Relaxed structures from a DFT study of these cases:
- the reaction Ti(OCH3)* + CH3OH(g) → Ti(OCH3)2* + H* (on O) at a top Ti atom (originally bonded to 5 O) on bare anatase TiO2(101)
- a top Ti atom (originally bonded to 5 O) carrying 1 OCH3 (the surface has 1 H on its O atoms) on bare anatase TiO2(101)
- a top Ti atom (originally bonded to 5 O) carrying 2 OCH3 (the surface has 2 H on its O atoms) on bare anatase TiO2(101)

They can include metastable forms and reference structures, such as a clean host or a free molecule. Learned potentials proposed many of the starting structures, and made any amorphous part.

A slab (C2H8O130Ti64), relaxed in r2SCAN+rVV10 with the first 48 atoms held:
204
Lattice="12.7285 0 0 -3.7716 12.1569 0 0 0 32.5" pbc="T T F"
O 11.499 0.903 6
O 6.255 2.423 6
O 1.01 3.942 6
O 8.494 5.462 6
O 3.249 6.982 6
O -1.995 8.501 6
O 5.488 10.021 6
O 0.244 11.54 6
O 8.688 0.63 6.66
O 3.443 2.15 6.66
O 10.927 3.67 6.66
O 5.682 5.189 6.66
O 0.438 6.709 6.66
O 7.922 8.229 6.66
O 2.677 9.748 6.66
O -2.568 11.268 6.66
Ti 2.732 0.33 6.878
Ti 10.216 1.849 6.878
Ti 4.971 3.369 6.878
Ti -0.273 4.889 6.878
Ti 7.211 6.408 6.878
Ti 1.966 7.928 6.878
Ti 9.45 9.448 6.878
Ti 4.205 10.967 6.878
Ti 12.449 0.203 7.408
O 1.151 1.494 7.402
Ti 7.205 1.722 7.408
O 8.635 3.014 7.402
Ti 1.96 3.242 7.408
O 3.39 4.533 7.402
Ti 9.444 4.762 7.408
O -1.854 6.053 7.402
Ti 4.199 6.281 7.408
O 5.63 7.573 7.402
Ti -1.045 7.801 7.408
O 0.385 9.092 7.402
Ti 6.439 9.32 7.408
O 7.869 10.612 7.402
Ti 1.194 10.84 7.408
O 2.624 12.132 7.402
O 10.98 1.286 8.378
O 5.735 2.806 8.378
O 0.491 4.326 8.378
O 7.974 5.845 8.378
O 2.73 7.365 8.378
O -2.515 8.884 8.378
O 4.969 10.404 8.378
O -0.276 11.924 8.378
O 2.298 2.99 9.444
O 4.537 6.033 9.447
O 6.78 9.074 9.448
O -3.71 12.11 9.445
O 7.549 1.466 9.451
O 9.791 4.509 9.45
O -0.694 7.546 9.463
O 1.544 10.58 9.468
Ti 11.383 0.989 10.32
Ti 6.139 2.505 10.321
Ti 0.892 4.031 10.317
Ti 8.383 5.55 10.321
Ti 3.127 7.068 10.316
Ti -2.094 8.58 10.324
Ti 5.371 10.109 10.32
Ti 0.149 11.606 10.308
O 4.701 1.217 10.379
O -0.551 2.749 10.378
O 6.939 4.264 10.377
O 1.692 5.786 10.384
O 9.182 7.305 10.382
O 3.929 8.825 10.384
O -1.304 10.339 10.383
O 6.166 11.865 10.379
O 2.373 0.592 10.917
O 9.856 2.114 10.941
O 4.611 3.632 10.91
O -0.63 5.153 10.945
O 6.853 6.675 10.917
O 9.094 9.713 10.918
O 3.847 11.229 10.95
Ti 8.427 0.824 10.994
Ti 3.185 2.328 10.975
Ti 10.666 3.862 10.993
Ti 5.43 5.375 10.976
Ti 0.181 6.897 11.026
O 1.611 8.188 10.956
Ti 7.671 8.423 10.982
Ti 2.437 9.925 11.05
Ti -2.821 11.459 10.981
O 12.238 0.359 11.837
O 6.991 1.879 11.845
O 1.749 3.4 11.838
O 9.235 4.922 11.843
O 3.987 6.447 11.845
O 6.218 9.473 11.845
O -1.249 7.957 11.857
O 0.985 10.992 11.857
O 3.524 2.099 12.933
O 5.753 5.13 12.927
O 7.996 8.179 12.94
O -2.495 11.21 12.944
O 8.759 0.567 12.965
O 11.007 3.619 12.963
O 0.529 6.647 12.999
O 2.761 9.678 13.018
Ti 12.574 0.114 13.8
Ti 7.324 1.628 13.817
Ti 2.072 3.157 13.784
Ti 9.575 4.677 13.815
Ti 4.298 6.199 13.78
Ti -0.892 7.7 13.828
Ti 6.556 9.24 13.796
Ti 1.341 10.725 13.775
O 5.903 0.33 13.867
O 0.644 1.866 13.854
O 8.145 3.376 13.857
O 2.889 4.902 13.883
O 10.393 6.418 13.873
O 5.121 7.948 13.908
O -0.095 9.452 13.885
O 7.361 10.985 13.86
O 11.058 1.23 14.418
Ti 4.368 1.444 14.448
O 5.814 2.743 14.409
O 0.574 4.26 14.446
Ti 6.624 4.498 14.435
O 8.057 5.792 14.387
O -2.428 8.829 14.406
O -0.203 11.865 14.388
Ti -0.877 2.983 14.49
O 2.82 7.294 14.497
Ti 8.868 7.552 14.455
O 5.056 10.342 14.475
Ti -1.632 10.587 14.468
Ti 5.845 12.108 14.49
Ti 1.374 6.011 14.577
Ti 3.659 9.029 14.663
O 2.945 2.473 15.313
O 5.217 5.548 15.301
O 7.456 8.595 15.324
O -3.046 11.625 15.332
O 8.194 0.99 15.36
O 10.439 4.032 15.359
O -0.045 7.076 15.39
O 2.165 10.137 15.399
O 4.751 1.154 16.408
O -0.501 2.684 16.434
O 7.014 4.233 16.388
O 9.247 7.254 16.399
O -1.234 10.299 16.418
O 6.249 11.863 16.43
O 1.723 5.699 16.507
O 3.944 8.829 16.57
Ti 3.267 2.279 17.307
O 4.067 4.01 17.251
Ti 5.468 5.315 17.269
O 6.305 7.084 17.339
Ti 7.756 8.368 17.334
Ti 2.512 9.893 17.271
O 8.586 10.107 17.345
Ti 8.529 0.767 17.402
O 1.851 0.968 17.355
O 9.321 2.512 17.411
Ti 10.762 3.791 17.406
O -1.152 5.531 17.429
Ti 0.302 6.809 17.428
O 1.104 8.576 17.449
Ti -2.709 11.379 17.378
O 3.315 11.637 17.432
Ti 5.496 0.64 17.928
Ti 0.267 2.122 17.93
Ti 7.724 3.693 17.914
Ti 9.991 6.714 17.912
Ti -0.483 9.735 17.924
Ti 7.009 11.272 17.918
O 7.036 1.859 18.15
Ti 2.518 5.143 18.081
O 4.018 6.375 18.063
O -1.207 7.921 18.148
O 6.322 9.476 18.12
O 12.315 0.307 18.18
O 1.802 3.316 18.152
O 9.269 4.89 18.152
O 1.029 10.977 18.165
Ti 4.9 8.103 18.296
O 9.479 0.047 18.808
O 4.232 1.658 18.783
O 11.714 3.077 18.809
O 6.384 4.612 18.751
O 8.691 7.662 18.767
O -1.775 10.682 18.798
O 1.22 6.138 18.873
O 3.432 9.286 18.938
H 3.697 3.504 19.908
O 3.524 4.457 19.977
H 4.407 4.855 20.022
O 5.415 7.774 19.975
C 3.304 9.874 20.226
H 3.991 10.723 20.307
H 2.279 10.219 20.371
H 6.882 9.013 20.705
C 6.336 8.102 20.976
H 3.547 9.13 20.985
H 7.057 7.29 21.087
H 5.816 8.261 21.925

A slab (C2H8O130Ti64), relaxed in r2SCAN+rVV10 with the first 48 atoms held:
204
Lattice="12.7285 0 0 -3.7716 12.1569 0 0 0 32.5" pbc="T T F"
O 11.499 0.903 6
O 6.255 2.423 6
O 1.01 3.942 6
O 8.494 5.462 6
O 3.249 6.982 6
O -1.995 8.501 6
O 5.488 10.021 6
O 0.244 11.54 6
O 8.688 0.63 6.66
O 3.443 2.15 6.66
O 10.927 3.67 6.66
O 5.682 5.189 6.66
O 0.438 6.709 6.66
O 7.922 8.229 6.66
O 2.677 9.748 6.66
O -2.568 11.268 6.66
Ti 2.732 0.33 6.878
Ti 10.216 1.849 6.878
Ti 4.971 3.369 6.878
Ti -0.273 4.889 6.878
Ti 7.211 6.408 6.878
Ti 1.966 7.928 6.878
Ti 9.45 9.448 6.878
Ti 4.205 10.967 6.878
Ti 12.449 0.203 7.408
O 1.151 1.494 7.402
Ti 7.205 1.722 7.408
O 8.635 3.014 7.402
Ti 1.96 3.242 7.408
O 3.39 4.533 7.402
Ti 9.444 4.762 7.408
O -1.854 6.053 7.402
Ti 4.199 6.281 7.408
O 5.63 7.573 7.402
Ti -1.045 7.801 7.408
O 0.385 9.092 7.402
Ti 6.439 9.32 7.408
O 7.869 10.612 7.402
Ti 1.194 10.84 7.408
O 2.624 12.132 7.402
O 10.98 1.286 8.378
O 5.735 2.806 8.378
O 0.491 4.326 8.378
O 7.974 5.845 8.378
O 2.73 7.365 8.378
O -2.515 8.884 8.378
O 4.969 10.404 8.378
O -0.276 11.924 8.378
O 2.301 2.99 9.448
O 9.79 4.51 9.449
O 4.538 6.031 9.447
O 6.781 9.073 9.449
O -3.708 12.11 9.447
O 7.548 1.466 9.45
O -0.697 7.546 9.457
O 1.543 10.582 9.466
Ti 11.385 0.989 10.321
Ti 6.137 2.503 10.322
Ti 0.895 4.028 10.322
Ti 8.382 5.55 10.321
Ti 3.128 7.068 10.317
Ti -2.098 8.584 10.321
Ti 5.373 10.108 10.321
Ti 0.147 11.612 10.307
O 4.7 1.219 10.381
O -0.55 2.748 10.377
O 6.938 4.264 10.377
O 1.692 5.785 10.383
O 9.181 7.305 10.38
O 3.931 8.824 10.384
O -1.305 10.342 10.382
O 6.169 11.863 10.38
O 2.373 0.593 10.921
O 9.856 2.113 10.936
O 4.611 3.63 10.919
O -0.631 5.153 10.94
O 6.853 6.674 10.916
O 1.61 8.189 10.947
O 9.094 9.713 10.923
O 3.848 11.228 10.945
Ti 8.428 0.822 10.991
Ti 3.18 2.333 10.986
Ti 10.667 3.861 10.989
Ti 5.43 5.374 10.977
Ti 0.18 6.896 11.013
Ti 7.67 8.422 10.983
Ti 2.436 9.925 11.042
Ti -2.821 11.461 10.984
O 12.24 0.361 11.841
O 6.993 1.874 11.844
O 1.748 3.398 11.843
O 9.236 4.921 11.842
O 3.988 6.447 11.846
O 6.22 9.471 11.846
O -1.251 7.957 11.85
O 0.987 10.996 11.854
O 3.52 2.097 12.95
O 5.758 5.134 12.928
O 7.996 8.173 12.943
O -2.492 11.212 12.948
O 8.765 0.566 12.962
O 11.006 3.612 12.959
O 0.528 6.652 12.984
O 2.759 9.679 13.008
Ti 12.577 0.113 13.806
Ti 7.326 1.622 13.813
Ti 2.082 3.15 13.808
Ti 9.576 4.674 13.811
Ti 4.302 6.194 13.783
Ti -0.9 7.706 13.818
Ti 6.562 9.238 13.801
Ti 1.338 10.734 13.768
O 5.904 0.33 13.873
O 0.652 1.861 13.865
O 8.149 3.371 13.853
O 2.889 4.903 13.876
O 10.39 6.417 13.867
O 5.128 7.94 13.911
O -0.1 9.458 13.874
O 7.368 10.981 13.862
O 11.061 1.227 14.423
O 5.817 2.741 14.399
O 0.57 4.262 14.429
Ti 6.628 4.492 14.434
O 8.059 5.787 14.396
O -2.429 8.828 14.408
O -0.2 11.869 14.405
Ti 4.366 1.453 14.473
Ti -0.873 2.984 14.485
Ti 1.37 6.014 14.548
O 2.82 7.294 14.489
Ti 8.867 7.548 14.459
O 5.057 10.341 14.456
Ti -1.628 10.588 14.47
Ti 5.849 12.106 14.488
Ti 3.658 9.03 14.638
O 2.959 2.497 15.342
O 5.212 5.522 15.305
O 7.458 8.594 15.332
O -3.045 11.622 15.34
O 8.204 0.986 15.358
O 10.444 4.026 15.354
O -0.046 7.08 15.37
O 2.166 10.133 15.384
O 4.769 1.175 16.421
O -0.486 2.687 16.432
O 7.01 4.207 16.384
O 9.25 7.251 16.403
O -1.233 10.294 16.419
O 6.25 11.831 16.434
O 1.704 5.684 16.478
O 3.96 8.842 16.546
Ti 5.491 5.302 17.273
O 6.331 7.08 17.35
Ti 2.512 9.887 17.252
Ti 8.54 0.759 17.398
O 1.855 0.965 17.372
Ti 3.286 2.255 17.386
O 9.338 2.499 17.4
Ti 10.77 3.782 17.398
O 4.091 3.993 17.369
O -1.153 5.527 17.409
Ti 0.295 6.809 17.407
Ti 7.777 8.362 17.351
O 1.109 8.568 17.426
O 8.587 10.101 17.357
Ti -2.705 11.377 17.383
O 3.333 11.625 17.42
Ti 5.522 0.622 17.927
Ti 0.276 2.126 17.931
Ti 7.736 3.683 17.914
O 3.996 6.41 17.883
Ti 10.002 6.7 17.908
Ti -0.476 9.729 17.919
Ti 7.012 11.262 17.929
Ti 2.525 5.145 18.025
O 9.282 4.879 18.149
O -1.201 7.916 18.145
O 1.044 10.957 18.15
O 12.314 0.305 18.176
O 7.052 1.849 18.156
O 1.805 3.325 18.17
Ti 4.895 8.094 18.233
O 6.331 9.449 18.178
O 6.44 4.645 18.742
O 9.486 0.044 18.812
O 4.23 1.559 18.802
O 11.72 3.078 18.809
O 1.202 6.136 18.843
O 8.714 7.653 18.776
O -1.765 10.677 18.798
O 3.444 9.287 18.916
O 5.231 7.566 19.95
O 3.363 5.072 20.101
H 4.074 5.739 20.141
C 3.336 9.914 20.185
H 3.884 10.861 20.17
H 2.284 10.102 20.412
H 2.66 5.409 20.668
H 6.988 6.872 20.754
H 6.802 8.635 20.763
C 6.272 7.686 20.892
H 3.765 9.258 20.944
H 5.857 7.64 21.903

A slab (C2H8O130Ti64), relaxed in r2SCAN+rVV10 with the first 48 atoms held:
204
Lattice="12.7285 0 0 -3.7716 12.1569 0 0 0 32.5" pbc="T T F"
O 11.499 0.903 6
O 6.255 2.423 6
O 1.01 3.942 6
O 8.494 5.462 6
O 3.249 6.982 6
O -1.995 8.501 6
O 5.488 10.021 6
O 0.244 11.54 6
O 8.688 0.63 6.66
O 3.443 2.15 6.66
O 10.927 3.67 6.66
O 5.682 5.189 6.66
O 0.438 6.709 6.66
O 7.922 8.229 6.66
O 2.677 9.748 6.66
O -2.568 11.268 6.66
Ti 2.732 0.33 6.878
Ti 10.216 1.849 6.878
Ti 4.971 3.369 6.878
Ti -0.273 4.889 6.878
Ti 7.211 6.408 6.878
Ti 1.966 7.928 6.878
Ti 9.45 9.448 6.878
Ti 4.205 10.967 6.878
Ti 12.449 0.203 7.408
O 1.151 1.494 7.402
Ti 7.205 1.722 7.408
O 8.635 3.014 7.402
Ti 1.96 3.242 7.408
O 3.39 4.533 7.402
Ti 9.444 4.762 7.408
O -1.854 6.053 7.402
Ti 4.199 6.281 7.408
O 5.63 7.573 7.402
Ti -1.045 7.801 7.408
O 0.385 9.092 7.402
Ti 6.439 9.32 7.408
O 7.869 10.612 7.402
Ti 1.194 10.84 7.408
O 2.624 12.132 7.402
O 10.98 1.286 8.378
O 5.735 2.806 8.378
O 0.491 4.326 8.378
O 7.974 5.845 8.378
O 2.73 7.365 8.378
O -2.515 8.884 8.378
O 4.969 10.404 8.378
O -0.276 11.924 8.378
O 2.299 2.99 9.446
O 9.792 4.511 9.449
O 4.538 6.033 9.447
O 6.779 9.073 9.45
O -3.709 12.111 9.445
O 7.547 1.465 9.451
O -0.694 7.546 9.47
O 1.544 10.579 9.468
Ti 11.386 0.989 10.319
Ti 6.136 2.502 10.321
Ti 0.892 4.033 10.317
Ti 8.385 5.556 10.321
Ti 3.117 7.073 10.303
Ti -2.074 8.566 10.316
Ti 5.374 10.106 10.32
Ti 0.145 11.606 10.307
O 4.701 1.217 10.38
O -0.55 2.748 10.378
O 6.938 4.265 10.374
O 1.694 5.785 10.389
O 9.184 7.305 10.382
O 3.929 8.822 10.384
O -1.303 10.339 10.382
O 6.166 11.865 10.379
O 2.374 0.591 10.918
O 9.855 2.114 10.937
O 4.612 3.631 10.911
O -0.63 5.152 10.946
O 6.855 6.674 10.919
O 9.091 9.716 10.916
O 3.847 11.228 10.948
Ti 8.428 0.821 10.991
Ti 3.182 2.327 10.977
Ti 10.665 3.859 10.989
Ti 5.439 5.371 10.969
O 1.612 8.188 10.956
Ti 7.68 8.429 10.984
Ti 2.437 9.926 11.049
Ti -2.823 11.451 10.98
Ti 0.188 6.888 11.077
O 12.236 0.357 11.838
O 6.991 1.882 11.846
O 1.749 3.402 11.841
O 9.234 4.92 11.843
O 3.981 6.445 11.843
O 6.218 9.474 11.847
O -1.254 7.963 11.863
O 0.985 10.991 11.856
O 3.525 2.104 12.937
O 5.75 5.132 12.931
O 7.996 8.181 12.942
O -2.495 11.211 12.943
O 8.758 0.569 12.961
O 11.004 3.617 12.96
O 0.52 6.65 13.01
O 2.76 9.681 13.019
Ti 4.261 6.214 13.736
Ti 12.575 0.113 13.798
Ti 7.313 1.623 13.814
Ti 2.07 3.16 13.788
Ti 9.582 4.69 13.811
Ti -0.862 7.682 13.828
Ti 6.554 9.236 13.798
Ti 1.334 10.725 13.771
O 5.898 0.333 13.864
O 0.644 1.865 13.857
O 8.14 3.381 13.863
O 2.892 4.9 13.904
O 10.394 6.419 13.873
O 5.115 7.948 13.904
O -0.094 9.452 13.885
O 7.36 10.983 13.862
O 11.056 1.23 14.413
O 5.817 2.747 14.425
O 0.57 4.258 14.445
Ti 6.641 4.496 14.42
O 8.059 5.796 14.386
O -2.433 8.833 14.405
O -0.205 11.866 14.389
Ti 4.359 1.445 14.455
Ti -0.877 2.984 14.483
O 2.814 7.296 14.497
Ti 8.879 7.564 14.456
O 5.055 10.341 14.477
Ti -1.636 10.577 14.465
Ti 5.847 12.108 14.48
Ti 1.39 5.986 14.708
Ti 3.657 9.031 14.663
O 2.942 2.477 15.32
O 5.204 5.566 15.298
O 7.449 8.585 15.329
O -3.047 11.623 15.331
O 8.186 0.982 15.353
O 10.443 4.04 15.356
O -0.059 7.085 15.409
O 2.161 10.137 15.398
O 4.746 1.156 16.406
O -0.511 2.689 16.434
O 7.011 4.281 16.412
O 9.25 7.257 16.405
O -1.236 10.292 16.417
O 6.25 11.873 16.426
O 1.692 5.697 16.538
O 3.938 8.823 16.569
Ti 5.355 5.374 17.162
O 1.844 0.968 17.348
Ti 3.255 2.28 17.328
O 4.068 4.014 17.273
Ti 7.757 8.365 17.337
Ti 2.501 9.867 17.261
O 8.588 10.109 17.347
Ti 8.504 0.733 17.388
O 9.277 2.535 17.36
Ti 10.78 3.805 17.398
Ti 0.339 6.777 17.441
O 6.318 7.073 17.382
Ti -2.706 11.372 17.372
O 3.318 11.632 17.422
O -1.16 5.519 17.451
O 1.114 8.564 17.469
Ti 5.484 0.626 17.92
Ti 0.265 2.119 17.927
Ti 7.789 3.653 17.857
Ti 9.998 6.731 17.921
Ti -0.49 9.722 17.923
Ti 7.013 11.281 17.913
O 3.994 6.412 17.985
O -1.212 7.921 18.147
O 6.321 9.49 18.093
O 12.316 0.306 18.183
O 7.032 1.862 18.15
O 1.784 3.306 18.162
O 9.246 4.884 18.165
O 1.03 10.967 18.153
Ti 4.915 8.136 18.322
Ti 2.584 5.106 18.361
O 9.473 0.056 18.797
O 4.223 1.625 18.779
O 11.69 3.061 18.804
O 6.322 4.562 18.82
O 8.695 7.665 18.775
O -1.769 10.683 18.796
O 1.193 6.151 18.921
O 3.448 9.313 18.942
H 5.646 4.215 19.424
O 3.406 4.618 19.954
O 5.352 7.707 19.972
C 3.235 9.882 20.224
H 3.569 10.925 20.216
H 3.168 3.775 20.355
H 2.173 9.838 20.474
H 6.721 6.507 20.89
H 3.811 9.326 20.963
C 5.73 6.932 21.073
H 5.003 6.128 21.219
H 5.768 7.56 21.967
